Relaxed structures: I-42d SiO2(100) on Ia-3 Lu2O3(110)

2 cells of SiO2(100) on 1 of Lu2O3(110), with [011] along [1-1-1]; the film is strained by +4.8% and −0.8% in the plane and +1.1% along its normal. The learned potential PET-MAD placed the film on the substrate, for up to three pairs of terminations. DFT then relaxed up to 6 Å on each side of the interface, with the rest of the substrate held and the rest of the film rigid, and the same atoms of each slab alone.

The strained slab of I-42d SiO2(100) alone (64 O and 32 Si atoms), relaxed in r2SCAN+rVV10:
96
Lattice="8.8676 0 0 -2.9559 8.3605 0 0 0 33.6" pbc="T T F"
O 0.75 7.58 6.935
O 6.787 3.499 6.976
O 7.195 0.788 7.678
O 1.287 4.936 7.688
Si 7.2 2.463 8.001
Si 1.256 6.612 7.983
Si 4.113 7.804 8.444
O -0.028 2.619 8.524
Si 1.175 3.599 8.466
O 2.903 6.83 8.458
O 2.404 3.181 9.362
O 5.321 7.367 9.359
O 6.428 2.384 9.47
O 0.533 6.557 9.477
O 2.889 0.722 10.201
O 5.832 4.905 10.201
Si 2.912 2.267 10.632
Si 5.854 3.336 10.616
Si 5.855 6.454 10.619
Si -0.057 7.512 10.612
O 4.367 2.823 11.031
O -1.553 7.009 11.006
O 1.878 2.486 11.851
O 6.824 3.224 11.907
O 4.835 6.669 11.85
O 0.903 7.402 11.91
O 7.312 0.74 12.677
O 1.401 4.92 12.676
Si 7.33 2.296 13.118
Si 1.388 3.363 13.118
Si 1.418 6.476 13.118
Si 4.344 7.543 13.118
O -0.075 2.828 13.567
O 2.881 7.008 13.567
O 6.303 2.449 14.352
O 2.413 3.212 14.353
O 0.391 6.629 14.352
O 5.369 7.392 14.353
O 2.879 0.739 15.139
O 5.835 4.919 15.139
Si 2.896 2.296 15.589
Si 5.822 3.363 15.589
Si 5.852 6.476 15.589
Si -0.09 7.543 15.589
O 4.359 2.828 16.038
O -1.552 7.008 16.038
O 1.869 2.449 16.823
O 6.847 3.212 16.824
O 4.825 6.629 16.823
O 0.936 7.392 16.824
O 7.312 0.739 17.61
O 1.401 4.919 17.61
Si 7.33 2.296 18.06
Si 1.388 3.363 18.061
Si 1.418 6.476 18.06
Si 4.344 7.543 18.061
O -0.075 2.828 18.509
O 2.881 7.008 18.509
O 6.303 2.449 19.294
O 2.413 3.212 19.295
O 0.391 6.629 19.294
O 5.369 7.392 19.295
O 2.879 0.739 20.081
O 5.835 4.919 20.081
Si 2.896 2.296 20.531
Si 5.822 3.363 20.532
Si 5.852 6.476 20.531
Si -0.09 7.543 20.532
O 4.359 2.828 20.98
O -1.552 7.008 20.98
O 1.871 2.457 21.767
O 6.82 3.207 21.796
O 4.827 6.638 21.767
O 0.908 7.387 21.796
O 7.343 0.74 22.607
O 1.431 4.92 22.607
Si 7.37 2.298 23.002
Si 1.428 3.354 23.033
Si 1.458 6.478 23.002
Si 4.383 7.534 23.033
O -0.059 2.851 23.455
O 2.897 7.032 23.455
O 2.484 3.159 24.226
O 5.44 7.339 24.226
O 6.315 2.445 24.265
O 0.403 6.625 24.265
O 2.926 0.744 25.085
Si 5.432 3.435 25.117
O 5.881 4.924 25.085
Si -0.479 7.615 25.117
Si 2.662 2.353 25.662
Si 5.618 6.534 25.662
O 4.283 2.806 25.961
O -1.629 6.986 25.961
O 1.64 2.451 26.772
O 4.596 6.631 26.772

The interface (40 Lu, 124 O and 32 Si atoms), relaxed in r2SCAN+rVV10:
196
Lattice="8.8676 0 0 -2.9559 8.3605 0 0 0 51.2" pbc="T T F"
O 4.967 0.748 6.831
O 5.231 7.742 6.833
Lu 1.667 4.94 6.905
O 3.803 4.956 6.91
O -0.438 5.33 6.999
Lu 4.214 2.812 7.097
Lu -1.708 7.018 7.117
O 1.951 2.932 7.173
O 6.278 3.157 7.224
Lu 7.052 1.133 7.277
Lu 4.241 6.384 8.41
O -0.742 8.266 8.441
O 1.949 6.173 8.571
O -0.464 2.188 8.726
Lu -1.437 4.136 8.662
Lu 1.444 8.334 8.745
O 6.373 6.112 8.84
Lu 1.635 1.945 9.043
O 6.568 0.085 9.102
O 3.904 2.103 9.086
O 3.954 5.439 10.425
Lu -1.287 7.152 10.404
O 6.369 3.146 10.452
O -0.446 5.077 10.545
Lu 7.564 1.327 10.615
Lu 1.678 5.506 10.637
O 1.973 3.367 10.705
O 0.82 0.745 10.802
O 0.807 7.6 10.788
Lu 4.249 3.291 10.853
O 3.788 8.356 12.126
Lu 7.194 4.319 12.206
O -2.252 6.504 12.211
O 3.659 1.77 12.361
Lu 1.478 2.09 12.446
Lu 4.434 6.27 12.446
O -0.704 2.41 12.531
O 2.252 6.037 12.681
Lu 1.674 8.222 12.686
O 5.079 4.185 12.766
Lu 7.586 0.906 14.016
O 2.123 3.41 14.092
O -0.832 4.946 14.1
O 0.971 0.819 14.177
Lu 4.238 2.858 14.256
Lu -1.674 7.038 14.256
O 0.449 7.459 14.335
O 5.463 1.048 14.42
O 4.941 7.134 14.412
Lu 1.282 5.364 14.496
O 5.208 4.094 15.746
O 7.896 2.046 15.831
Lu 1.282 2.229 15.826
O 2.507 6.411 15.981
Lu 4.434 0 16.066
Lu -1.478 4.18 16.066
O 3.405 1.95 16.151
Lu 4.63 6.132 16.306
O -1.985 6.315 16.301
O 0.703 4.267 16.386
Lu 4.63 2.997 17.636
O 0.971 1.226 17.72
O 0.449 7.312 17.712
O 5.463 0.901 17.797
Lu 7.586 1.322 17.876
Lu 1.674 5.503 17.876
O 6.744 3.414 18.032
O 3.788 4.951 18.04
O 4.941 7.541 17.955
Lu -1.674 7.454 18.116
Lu 4.218 0.152 19.422
O 0.826 4.156 19.381
O 3.621 2.364 19.456
O 6.649 5.958 19.62
Lu 1.431 2.065 19.749
Lu 4.479 6.254 19.716
O 2.291 6.629 19.721
O 8.126 1.829 19.841
Lu -1.289 4.027 19.914
O -0.846 8.346 20.029
Lu 1.703 5.114 21.2
O 4.907 0.852 21.332
O 3.921 5.033 21.446
Lu 4.236 2.918 21.474
O 5.175 7.47 21.476
O 6.343 3.272 21.588
Lu -1.595 7.105 21.578
Lu 7.141 1.054 21.652
O -0.48 5.201 21.679
O 2.109 3.003 21.751
O -0.267 2.166 22.564
O 1.908 6.455 22.72
O 2.163 0.155 22.975
Lu 4.331 0.007 23.199
Lu -1.275 3.938 23.158
Lu 3.941 6.53 23.218
O 6.47 0.157 23.407
Lu 1.515 2.055 23.517
O 4.058 2.238 23.989
O -1.891 5.79 24.241
O 0.113 3.239 24.824
O 3.125 6.282 25.137
O 6.422 2.673 25.2
O 0.411 6.572 25.35
Si 4.912 1.985 25.372
O 4.821 0.327 25.54
Si -1.127 6.062 25.654
Si 1.917 7.016 25.847
Si -1.024 3.141 25.96
O -1.191 4.654 26.527
O 4.275 2.644 26.712
O -1.752 7.142 26.708
O -0.686 2.053 27.085
O 2.06 6.739 27.421
O 1.88 2.399 27.707
O 4.8 6.683 27.75
Si 3.372 2.963 28.028
Si 6.295 7.179 28.113
Si 0.437 1.9 28.245
Si 3.346 6.181 28.237
O 3.334 4.558 28.309
O 0.442 0.347 28.663
O 3.925 2.185 29.341
O -1.982 6.276 29.327
O -0.002 2.853 29.464
O 3.086 6.935 29.631
O 6.337 2.487 30.215
O 0.423 6.685 30.208
Si 4.866 1.964 30.653
Si 7.791 3.03 30.652
Si -1.046 6.144 30.653
Si 1.879 7.21 30.652
O 4.849 0.407 31.101
O -1.063 4.587 31.101
O -0.591 2.113 31.886
O 4.382 2.881 31.887
O 2.365 6.293 31.886
O -1.53 7.061 31.887
O 1.895 2.495 32.673
O 4.851 6.675 32.673
Si 0.432 1.964 33.124
Si 3.357 3.03 33.123
Si 3.388 6.144 33.124
Si 6.313 7.21 33.123
O 0.415 0.407 33.572
O 3.371 4.587 33.572
O 3.843 2.113 34.357
O -0.052 2.881 34.358
O -2.068 6.293 34.357
O 2.904 7.061 34.358
O 6.329 2.495 35.144
O 0.417 6.675 35.144
Si 4.866 1.964 35.595
Si 7.791 3.03 35.594
Si -1.046 6.144 35.595
Si 1.879 7.21 35.594
O 4.849 0.407 36.043
O -1.063 4.587 36.043
O -0.591 2.113 36.828
O 4.382 2.881 36.829
O 2.365 6.293 36.828
O -1.53 7.061 36.829
O 1.895 2.495 37.615
O 4.851 6.675 37.615
Si 0.432 1.964 38.066
Si 3.357 3.03 38.065
Si 3.388 6.144 38.066
Si 6.313 7.21 38.065
O 0.415 0.407 38.514
O 3.371 4.587 38.514
O 3.851 2.118 39.301
O -0.048 2.853 39.33
O -2.061 6.298 39.301
O 2.908 7.033 39.33
O 6.32 2.523 40.141
O 0.408 6.704 40.141
Si 7.779 3.068 40.536
Si 1.868 7.248 40.536
Si 4.844 1.998 40.568
Si -1.068 6.178 40.568
O 4.866 0.429 40.989
O -1.046 4.609 40.989
O -0.599 2.123 41.799
O 4.308 2.929 41.761
O 2.357 6.303 41.799
O -1.604 7.109 41.761
O 1.884 2.54 42.619
O 4.84 6.721 42.619
Si 0.629 1.621 42.651
Si 3.585 5.801 42.651
Si 3.489 2.829 43.196
Si -2.423 7.009 43.196
O 0.419 0.327 43.495
O 3.375 4.508 43.495
O 3.922 1.897 44.306
O -1.99 6.077 44.306
